Relaxed point defects in MoWTe4 (Pmma)

Each is one defect in a periodic cell, named by the atoms that it adds and removes. Nearby atoms may have rearranged, and its site needn't be the most stable one. Unless it was free, the lattice is the bulk crystal's, which may come from another functional.

One Mo vacancy (Mo23Te96W24, charge -5, atomic moments summing to 0.9 μB), relaxed in r2SCAN+rVV10:
143
Lattice="0 10.625 12.2692 0 10.625 -12.2692 -14.1904 10.625 0" pbc="T T T"
W -3.531 12.4 -11.253
Te -12.362 19.478 -11.25
Te -1.734 10.627 -10.221
Te -5.334 14.162 -10.223
Mo -10.633 17.599 -10.245
Mo -3.534 10.626 -8.167
Te -8.853 14.178 -8.188
Mo -3.545 14.164 -8.171
Te -12.423 17.737 -8.208
Te -8.853 17.738 -8.202
Te -12.376 21.253 -8.197
Te -1.722 8.86 -7.157
Te -5.347 12.392 -7.162
Te -1.722 12.392 -7.157
Te -5.352 15.934 -7.159
Te -1.742 15.938 -7.157
W -10.639 15.96 -7.184
W -10.639 19.438 -7.072
W -10.646 23.065 -7.071
W -3.544 8.855 -5.126
Te -8.844 12.407 -5.093
W -3.544 12.395 -5.126
W -3.548 15.939 -5.121
Te -12.423 15.972 -5.132
Te -8.857 15.972 -5.13
Te -12.468 19.495 -5.109
Te -8.814 19.496 -5.107
Te -12.472 23.008 -5.106
Te -8.816 23.009 -5.111
Te -1.758 7.083 -4.088
Te -5.34 10.625 -4.089
Te -1.757 10.625 -4.082
Mo -10.638 14.201 -4.087
Te -5.339 14.164 -4.094
Te -1.757 14.168 -4.088
Te -5.339 17.71 -4.087
Te -1.754 17.712 -4.095
Mo -10.643 17.756 -4.079
Te -5.343 21.25 -4.086
Mo -10.643 21.253 -4.105
Mo -10.645 24.748 -4.079
Te -12.5 14.237 -2.082
Te -8.784 14.237 -2.083
Te -8.852 21.253 -2.053
Te -12.496 28.27 -2.079
Mo -3.556 7.086 -2.036
Mo -3.556 10.625 -2.03
Mo -3.555 14.163 -2.035
Te -12.432 17.731 -2.046
Te -8.849 17.733 -2.045
Mo -3.539 17.715 -2.036
Te -12.433 21.252 -2.05
Mo -3.54 21.251 -2.039
Te -12.431 24.774 -2.044
Te -8.85 24.772 -2.047
Te -8.942 10.63 -1.945
W -10.643 12.611 -1.063
Te -5.348 5.305 -1.021
Te -1.747 5.317 -1.02
Te -5.376 8.852 -1.018
Te -1.754 8.856 -1.018
Te -5.375 12.396 -1.017
Te -1.753 12.394 -1.018
W -10.642 15.944 -1.049
Te -5.347 15.944 -1.02
Te -1.746 15.934 -1.019
W -10.641 19.496 -1.007
Te -5.34 19.482 -1.018
Te -1.721 19.482 -1.015
W -10.641 23.01 -1.007
Te -5.34 23.018 -1.018
W -10.638 26.562 -1.048
W -3.546 5.314 1.021
Te -8.867 8.812 1.008
W -3.563 8.85 1.013
Te -8.93 12.397 1.028
W -3.562 12.398 1.014
Te -12.423 12.451 0.999
W -3.546 15.936 1.021
Te -12.46 15.975 0.994
Te -8.83 15.965 0.997
Te -12.452 19.493 1.02
Te -8.829 19.494 1.019
W -3.532 19.477 1.017
Te -12.453 23.012 1.02
Te -8.83 23.013 1.02
Te -12.452 26.539 0.997
Te -8.823 26.533 0.996
Te -1.736 3.545 2.045
Te -5.358 7.08 2.043
Te -1.758 7.089 2.045
Te -5.36 10.623 2.045
Te -1.768 10.624 2.043
Te -5.357 14.167 2.043
Te -1.758 14.161 2.046
Mo -10.654 14.283 2.023
Mo -10.64 17.747 2.012
Te -5.335 17.712 2.046
Te -1.737 17.708 2.045
Mo -10.64 21.252 2.029
Te -5.324 21.251 2.046
Mo -10.64 24.759 2.013
Mo -3.548 7.082 4.096
Te -8.904 10.627 4.084
Mo -3.559 10.624 4.099
Te -12.432 14.142 4.067
Te -8.864 14.141 4.062
Mo -3.549 14.168 4.095
Te -12.428 17.703 4.08
Te -8.855 17.701 4.081
Mo -3.545 17.711 4.097
Te -12.417 21.252 4.099
Te -8.863 21.252 4.098
Te -12.426 24.802 4.082
Te -5.367 8.856 5.111
Te -1.75 8.857 5.11
Te -5.367 12.391 5.11
Te -1.75 12.393 5.109
W -10.645 15.92 5.085
Te -5.352 15.939 5.109
Te -1.742 15.938 5.111
W -10.64 19.468 5.13
Te -5.346 19.482 5.107
W -10.64 23.035 5.13
W -3.55 8.859 7.148
W -3.551 12.392 7.148
Te -12.425 15.909 7.14
Te -8.86 15.907 7.136
W -3.548 15.936 7.147
Te -12.436 19.473 7.176
Te -8.843 19.473 7.175
Te -12.435 23.031 7.176
Te -1.747 10.626 8.179
Te -5.339 14.165 8.181
Te -1.754 14.165 8.173
Mo -10.639 17.679 8.183
Te -5.34 17.71 8.173
Mo -10.639 21.251 8.168
Mo -3.539 14.16 10.232
Te -8.78 17.64 10.184
Te -12.335 21.252 10.323
W -10.637 19.27 11.207
Te -1.721 12.397 11.252
